Relaxed structures: Pmc21 AlInN2(100) [wurtzite (11-20)] on P63/mmc MoSe2(0001)

3 cells of AlInN2(100) on 10 of MoSe2(0001), with [010] along [1-100]; the film is strained by +2.8% and −0.5% in the plane and −0.4% along its normal. The learned potential PET-MAD placed the film on the substrate, for up to three pairs of terminations. DFT then relaxed up to 6 Å on each side of the interface, with the rest of the substrate held and the rest of the film rigid, and the same atoms of each slab alone.

The strained slab of Pmc21 AlInN2(100) [wurtzite (11-20)] alone (36 Al, 36 In and 72 N atoms), relaxed in r2SCAN+rVV10:
144
Lattice="0 5.733 0 -16.5498 0 0 0 0 32" pbc="T T F"
N -12.16 2.551 7.046
N -6.643 2.551 7.046
N -1.127 2.551 7.046
N -14.918 4.647 7.046
N -9.402 4.647 7.046
N -3.885 4.647 7.046
In -15.614 2.686 7.067
In -10.098 2.686 7.067
In -4.581 2.686 7.067
In -12.856 4.511 7.068
In -7.34 4.511 7.068
In -1.823 4.511 7.068
N -14.655 1.496 8.559
N -9.138 1.496 8.559
N -3.622 1.496 8.559
Al -12.746 1.659 8.58
Al -7.23 1.659 8.58
Al -1.713 1.659 8.58
Al -15.505 5.539 8.58
Al -9.988 5.539 8.58
Al -4.471 5.539 8.58
N -11.896 5.702 8.559
N -6.38 5.702 8.559
N -0.863 5.702 8.559
In -15.529 2.59 10.228
In -10.012 2.59 10.228
In -4.496 2.59 10.228
In -12.77 4.609 10.229
In -7.253 4.609 10.229
In -1.737 4.609 10.229
N -12.22 2.51 10.251
N -6.704 2.51 10.25
N -1.187 2.51 10.251
N -14.978 4.689 10.25
N -9.461 4.689 10.25
N -3.945 4.689 10.25
N -14.682 1.503 11.866
N -9.165 1.503 11.866
N -3.649 1.503 11.866
Al -12.771 1.651 11.866
Al -7.254 1.651 11.866
Al -1.738 1.651 11.866
Al -15.527 5.548 11.866
Al -10.011 5.548 11.866
Al -4.494 5.548 11.866
N -11.922 5.697 11.867
N -6.405 5.697 11.867
N -0.889 5.697 11.867
N -12.216 2.509 13.503
N -6.699 2.509 13.503
N -1.183 2.509 13.503
In -15.524 2.594 13.503
In -10.007 2.594 13.503
In -4.491 2.594 13.503
In -12.766 4.606 13.503
In -7.249 4.606 13.503
In -1.733 4.606 13.503
N -14.974 4.691 13.502
N -9.457 4.691 13.502
N -3.941 4.691 13.502
N -14.682 1.503 15.14
N -9.165 1.503 15.14
N -3.649 1.503 15.14
Al -12.771 1.651 15.14
Al -7.254 1.651 15.14
Al -1.738 1.651 15.14
Al -15.527 5.548 15.139
Al -10.011 5.548 15.139
Al -4.494 5.548 15.139
N -11.922 5.697 15.14
N -6.405 5.697 15.14
N -0.889 5.697 15.14
N -12.216 2.509 16.777
N -6.699 2.509 16.777
N -1.183 2.509 16.777
In -15.524 2.594 16.777
In -10.007 2.594 16.777
In -4.491 2.594 16.777
In -12.766 4.606 16.777
In -7.249 4.606 16.777
In -1.733 4.606 16.777
N -14.974 4.691 16.776
N -9.457 4.691 16.776
N -3.941 4.691 16.776
N -14.682 1.503 18.414
N -9.165 1.503 18.414
N -3.649 1.503 18.414
Al -12.771 1.651 18.414
Al -7.254 1.651 18.414
Al -1.738 1.651 18.414
Al -15.527 5.548 18.413
Al -10.011 5.548 18.413
Al -4.494 5.548 18.413
N -11.922 5.697 18.414
N -6.405 5.697 18.414
N -0.889 5.697 18.414
N -14.974 4.691 20.05
N -9.457 4.691 20.05
N -3.941 4.691 20.05
N -12.216 2.509 20.051
N -6.699 2.509 20.051
N -1.183 2.509 20.051
In -15.524 2.594 20.051
In -10.007 2.594 20.051
In -4.491 2.594 20.051
In -12.766 4.606 20.051
In -7.249 4.606 20.051
In -1.733 4.606 20.051
N -14.68 1.526 21.7
N -9.163 1.526 21.7
N -3.646 1.526 21.7
Al -12.763 1.64 21.654
Al -7.247 1.64 21.654
Al -1.73 1.64 21.654
Al -15.521 5.558 21.655
Al -10.004 5.558 21.655
Al -4.488 5.558 21.655
N -11.921 5.673 21.701
N -6.404 5.673 21.701
N -0.887 5.673 21.701
N -12.178 2.521 23.282
N -6.661 2.521 23.282
N -1.145 2.521 23.282
N -14.937 4.677 23.283
N -9.42 4.677 23.283
N -3.903 4.677 23.283
In -15.492 2.624 23.404
In -9.975 2.624 23.404
In -4.459 2.624 23.404
In -12.735 4.573 23.406
In -7.218 4.573 23.406
In -1.702 4.573 23.406
Al -15.582 0.028 24.662
Al -10.065 0.028 24.662
Al -4.548 0.028 24.662
Al -12.823 1.437 24.66
Al -7.307 1.437 24.66
Al -1.79 1.437 24.66
N -14.585 1.49 24.957
N -9.068 1.49 24.957
N -3.551 1.49 24.957
N -11.826 5.709 24.957
N -6.309 5.709 24.957
N -0.793 5.709 24.957

The interface (36 Al, 36 In, 40 Mo, 72 N and 80 Se atoms), relaxed in r2SCAN+rVV10:
264
Lattice="0 5.733 0 -16.5498 0 0 0 0 57.6" pbc="T T F"
Se -14.89 0.955 6.955
Se -11.58 0.955 6.955
Se -8.27 0.955 6.955
Se -4.96 0.955 6.955
Se -1.65 0.955 6.955
Se -16.545 3.822 6.955
Se -13.235 3.822 6.955
Se -9.925 3.822 6.955
Se -6.615 3.822 6.955
Se -3.305 3.822 6.955
Mo -16.547 1.91 8.61
Mo -13.237 1.91 8.61
Mo -9.927 1.91 8.61
Mo -6.617 1.91 8.61
Mo -3.307 1.91 8.61
Mo -14.892 4.777 8.61
Mo -11.582 4.777 8.61
Mo -8.272 4.777 8.61
Mo -4.962 4.777 8.61
Mo -1.652 4.777 8.61
Se -14.892 0.954 10.259
Se -11.582 0.954 10.259
Se -8.273 0.954 10.259
Se -4.963 0.954 10.259
Se -1.653 0.954 10.259
Se -16.547 3.821 10.259
Se -13.237 3.821 10.259
Se -9.928 3.821 10.259
Se -6.617 3.821 10.259
Se -3.308 3.821 10.259
Se -13.24 1.911 13.544
Se -9.93 1.911 13.544
Se -6.62 1.911 13.544
Se -3.31 1.911 13.544
Se 0 1.911 13.544
Se -14.895 4.777 13.544
Se -11.585 4.777 13.544
Se -8.275 4.777 13.544
Se -4.965 4.777 13.544
Se -1.655 4.777 13.544
Mo -14.895 0.956 15.203
Mo -11.585 0.956 15.203
Mo -8.275 0.956 15.203
Mo -4.965 0.956 15.203
Mo -1.655 0.956 15.203
Mo -13.24 3.822 15.203
Mo -9.93 3.822 15.203
Mo -6.62 3.822 15.203
Mo -3.31 3.822 15.203
Mo 0 3.822 15.203
Se -13.24 1.911 16.862
Se -9.93 1.911 16.862
Se -6.62 1.911 16.862
Se -3.31 1.911 16.862
Se 0 1.911 16.862
Se -14.895 4.777 16.862
Se -11.585 4.777 16.862
Se -8.275 4.777 16.862
Se -4.965 4.777 16.862
Se -1.655 4.777 16.862
Se -14.895 0.956 20.107
Se -11.585 0.956 20.107
Se -8.275 0.956 20.107
Se -4.965 0.956 20.107
Se -1.655 0.956 20.107
Se -13.24 3.822 20.107
Se -9.93 3.822 20.107
Se -6.62 3.822 20.107
Se -3.31 3.822 20.107
Se 0 3.822 20.107
Mo -13.24 1.911 21.766
Mo -9.93 1.911 21.766
Mo -6.62 1.911 21.766
Mo -3.31 1.911 21.766
Mo 0 1.911 21.766
Mo -14.895 4.777 21.766
Mo -11.585 4.777 21.766
Mo -8.275 4.777 21.766
Mo -4.965 4.777 21.766
Mo -1.655 4.777 21.766
Se -14.895 0.956 23.425
Se -11.585 0.956 23.425
Se -8.275 0.956 23.425
Se -4.965 0.956 23.425
Se -1.655 0.956 23.425
Se -13.24 3.822 23.425
Se -9.93 3.822 23.425
Se -6.62 3.822 23.425
Se -3.31 3.822 23.425
Se 0 3.822 23.425
Se -6.652 1.866 26.639
Se -14.925 4.735 26.631
Se -13.249 1.869 26.661
Se -9.976 1.893 26.71
Se -3.333 1.893 26.709
Se -0.053 1.868 26.661
Se -11.601 4.76 26.7
Se -8.337 4.759 26.658
Se -4.966 4.764 26.654
Se -1.706 4.766 26.695
Mo -14.922 0.917 28.289
Mo -8.3 0.931 28.329
Mo -5.007 0.93 28.332
Mo -13.279 3.784 28.305
Mo -6.646 3.801 28.254
Mo -0.028 3.791 28.297
Mo -11.627 0.927 28.372
Mo -1.684 0.931 28.372
Mo -9.958 3.8 28.367
Mo -3.351 3.804 28.361
Se -6.658 1.93 29.939
Se -14.935 4.736 29.931
Se -16.535 1.895 29.963
Se -13.309 1.888 29.982
Se -9.946 1.879 30.025
Se -3.367 1.89 30.026
Se -11.648 4.735 30.019
Se -8.247 4.741 29.96
Se -5.04 4.743 29.976
Se -1.666 4.736 30.014
N -3.702 5.365 32.74
N -6.447 1.117 32.771
N -11.982 1.182 32.756
N -0.957 1.151 32.773
N -14.722 5.425 32.781
N -9.242 5.393 32.751
Al -4.671 1.118 33.017
Al -15.736 1.151 33.037
Al -10.204 1.165 32.971
Al -12.947 5.429 33.028
Al -7.468 5.394 33.022
Al -1.925 5.383 32.97
In -12.896 2.301 34.306
In -7.377 2.273 34.303
In -1.867 2.282 34.31
In -4.622 4.248 34.296
In -15.656 4.27 34.309
In -10.139 4.265 34.305
N -15.094 2.216 34.427
N -9.573 2.202 34.403
N -4.06 2.189 34.418
N -6.823 4.331 34.416
N -1.301 4.343 34.405
N -12.331 4.356 34.424
N -12.065 1.199 36.002
N -6.55 1.187 36.005
N -1.032 1.19 36.007
Al -15.672 1.318 36.048
Al -10.151 1.317 36.033
Al -4.638 1.308 36.044
Al -12.911 5.238 36.046
Al -7.396 5.226 36.043
Al -1.878 5.228 36.033
N -3.792 5.345 35.997
N -14.824 5.358 36.008
N -9.306 5.354 36.004
N -15.121 2.182 37.652
N -9.605 2.182 37.652
N -4.088 2.182 37.652
In -12.913 2.266 37.653
In -7.396 2.266 37.653
In -1.88 2.266 37.653
In -15.671 4.278 37.652
In -10.155 4.278 37.652
In -4.638 4.278 37.652
N -12.363 4.363 37.651
N -6.846 4.363 37.651
N -1.329 4.363 37.651
N -12.071 1.175 39.289
N -6.554 1.175 39.289
N -1.038 1.175 39.289
Al -15.676 1.324 39.289
Al -10.159 1.324 39.289
Al -4.643 1.324 39.289
Al -12.916 5.22 39.289
Al -7.4 5.22 39.289
Al -1.883 5.22 39.289
N -14.827 5.369 39.29
N -9.311 5.369 39.29
N -3.794 5.369 39.29
N -15.121 2.182 40.926
N -9.605 2.182 40.926
N -4.088 2.182 40.926
In -12.913 2.266 40.926
In -7.396 2.266 40.926
In -1.88 2.266 40.926
In -15.671 4.278 40.926
In -10.155 4.278 40.926
In -4.638 4.278 40.926
N -12.363 4.363 40.925
N -6.846 4.363 40.925
N -1.329 4.363 40.925
N -12.071 1.175 42.563
N -6.554 1.175 42.563
N -1.038 1.175 42.563
Al -15.676 1.324 42.563
Al -10.159 1.324 42.563
Al -4.643 1.324 42.563
Al -12.916 5.22 42.562
Al -7.4 5.22 42.562
Al -1.883 5.22 42.562
N -14.827 5.369 42.563
N -9.311 5.369 42.563
N -3.794 5.369 42.563
N -15.121 2.182 44.2
N -9.605 2.182 44.2
N -4.088 2.182 44.2
In -12.913 2.266 44.2
In -7.396 2.266 44.2
In -1.88 2.266 44.2
In -15.671 4.278 44.2
In -10.155 4.278 44.2
In -4.638 4.278 44.2
N -12.363 4.363 44.199
N -6.846 4.363 44.199
N -1.329 4.363 44.199
N -12.071 1.175 45.837
N -6.554 1.175 45.837
N -1.038 1.175 45.837
Al -15.676 1.324 45.837
Al -10.159 1.324 45.837
Al -4.643 1.324 45.837
Al -12.916 5.22 45.836
Al -7.4 5.22 45.836
Al -1.883 5.22 45.836
N -14.827 5.369 45.837
N -9.311 5.369 45.837
N -3.794 5.369 45.837
N -15.126 2.182 47.459
N -9.61 2.182 47.459
N -4.093 2.182 47.459
In -12.916 2.266 47.463
In -7.399 2.266 47.463
In -1.883 2.266 47.463
In -15.675 4.276 47.461
In -10.158 4.276 47.461
In -4.641 4.276 47.461
N -12.368 4.361 47.459
N -6.851 4.361 47.459
N -1.335 4.361 47.459
N -12.049 1.175 49.138
N -6.533 1.175 49.138
N -1.016 1.175 49.138
Al -15.655 1.325 49.121
Al -10.138 1.325 49.121
Al -4.621 1.325 49.121
Al -12.896 5.216 49.12
Al -7.379 5.216 49.12
Al -1.863 5.216 49.12
N -14.807 5.366 49.138
N -9.291 5.366 49.138
N -3.774 5.366 49.138
In -13.008 2.375 50.617
In -7.492 2.375 50.617
In -1.975 2.375 50.617
In -15.768 4.162 50.613
In -10.251 4.162 50.613
In -4.734 4.162 50.613
N -15.06 2.209 50.659
N -9.544 2.209 50.659
N -4.027 2.209 50.659
N -12.303 4.329 50.656
N -6.787 4.329 50.656
N -1.27 4.329 50.656

The strained slab of Pmc21 AlInN2(100) [wurtzite (11-20)] alone (36 Al, 36 In and 72 N atoms), relaxed in r2SCAN+rVV10:
144
Lattice="0 5.733 0 -16.5498 0 0 0 0 32" pbc="T T F"
N -11.993 1.165 7.03
N -6.477 1.165 7.031
N -0.96 1.165 7.031
N -14.752 5.375 7.03
N -9.235 5.375 7.03
N -3.719 5.375 7.03
Al -15.747 1.107 7.326
Al -10.23 1.107 7.326
Al -4.714 1.107 7.326
Al -12.988 5.433 7.325
Al -7.472 5.433 7.325
Al -1.955 5.433 7.325
In -12.895 2.295 8.595
In -7.379 2.295 8.595
In -1.862 2.295 8.595
In -15.654 4.245 8.594
In -10.137 4.245 8.594
In -4.62 4.245 8.594
N -15.096 2.186 8.714
N -9.58 2.186 8.714
N -4.063 2.186 8.714
N -12.338 4.354 8.713
N -6.821 4.354 8.713
N -1.304 4.354 8.713
N -12.072 1.195 10.299
N -6.556 1.195 10.299
N -1.039 1.195 10.299
Al -15.675 1.309 10.342
Al -10.159 1.309 10.342
Al -4.642 1.309 10.342
Al -12.917 5.231 10.341
Al -7.4 5.231 10.341
Al -1.884 5.231 10.341
N -14.831 5.345 10.299
N -9.314 5.345 10.299
N -3.797 5.346 10.299
N -12.369 4.361 11.949
N -6.853 4.361 11.949
N -1.336 4.361 11.949
N -15.128 2.179 11.95
N -9.612 2.179 11.95
N -4.095 2.179 11.95
In -12.919 2.264 11.95
In -7.403 2.264 11.95
In -1.886 2.264 11.95
In -15.678 4.276 11.95
In -10.161 4.276 11.95
In -4.645 4.276 11.95
N -12.078 1.173 13.587
N -6.561 1.173 13.587
N -1.044 1.173 13.587
Al -15.683 1.321 13.587
Al -10.166 1.321 13.587
Al -4.65 1.321 13.587
Al -12.923 5.218 13.586
Al -7.406 5.218 13.586
Al -1.89 5.218 13.586
N -14.834 5.366 13.587
N -9.318 5.366 13.587
N -3.801 5.366 13.587
N -15.128 2.179 15.224
N -9.612 2.179 15.224
N -4.095 2.179 15.224
In -12.919 2.264 15.224
In -7.403 2.264 15.224
In -1.886 2.264 15.224
In -15.678 4.276 15.224
In -10.161 4.276 15.224
In -4.645 4.276 15.224
N -12.369 4.361 15.223
N -6.853 4.361 15.223
N -1.336 4.361 15.223
N -12.078 1.173 16.86
N -6.561 1.173 16.86
N -1.044 1.173 16.86
Al -15.683 1.321 16.861
Al -10.166 1.321 16.861
Al -4.65 1.321 16.861
Al -12.923 5.218 16.86
Al -7.406 5.218 16.86
Al -1.89 5.218 16.86
N -14.834 5.366 16.861
N -9.318 5.366 16.861
N -3.801 5.366 16.861
N -15.128 2.179 18.498
N -9.612 2.179 18.498
N -4.095 2.179 18.498
In -12.919 2.264 18.498
In -7.403 2.264 18.498
In -1.886 2.264 18.498
In -15.678 4.276 18.498
In -10.161 4.276 18.498
In -4.645 4.276 18.498
N -12.369 4.361 18.497
N -6.853 4.361 18.497
N -1.336 4.361 18.497
N -12.078 1.173 20.134
N -6.561 1.173 20.134
N -1.044 1.173 20.134
Al -15.683 1.321 20.135
Al -10.166 1.321 20.135
Al -4.65 1.321 20.135
Al -12.923 5.218 20.134
Al -7.406 5.218 20.134
Al -1.89 5.218 20.134
N -14.834 5.366 20.135
N -9.318 5.366 20.135
N -3.801 5.366 20.135
N -15.133 2.18 21.757
N -9.616 2.18 21.757
N -4.1 2.18 21.757
In -12.923 2.264 21.761
In -7.406 2.264 21.761
In -1.89 2.264 21.761
In -15.681 4.273 21.759
In -10.165 4.273 21.759
In -4.648 4.273 21.759
N -12.374 4.359 21.756
N -6.858 4.359 21.756
N -1.341 4.359 21.756
N -12.056 1.172 23.436
N -6.54 1.172 23.436
N -1.023 1.172 23.436
Al -15.661 1.323 23.419
Al -10.144 1.323 23.419
Al -4.628 1.323 23.419
Al -12.902 5.214 23.418
Al -7.386 5.214 23.418
Al -1.869 5.214 23.418
N -14.814 5.364 23.436
N -9.298 5.364 23.436
N -3.781 5.364 23.436
In -13.015 2.372 24.915
In -7.498 2.372 24.915
In -1.982 2.372 24.915
In -15.774 4.16 24.91
In -10.258 4.16 24.91
In -4.741 4.16 24.91
N -15.067 2.206 24.957
N -9.55 2.206 24.957
N -4.034 2.206 24.957
N -12.31 4.327 24.954
N -6.793 4.327 24.954
N -1.277 4.327 24.954
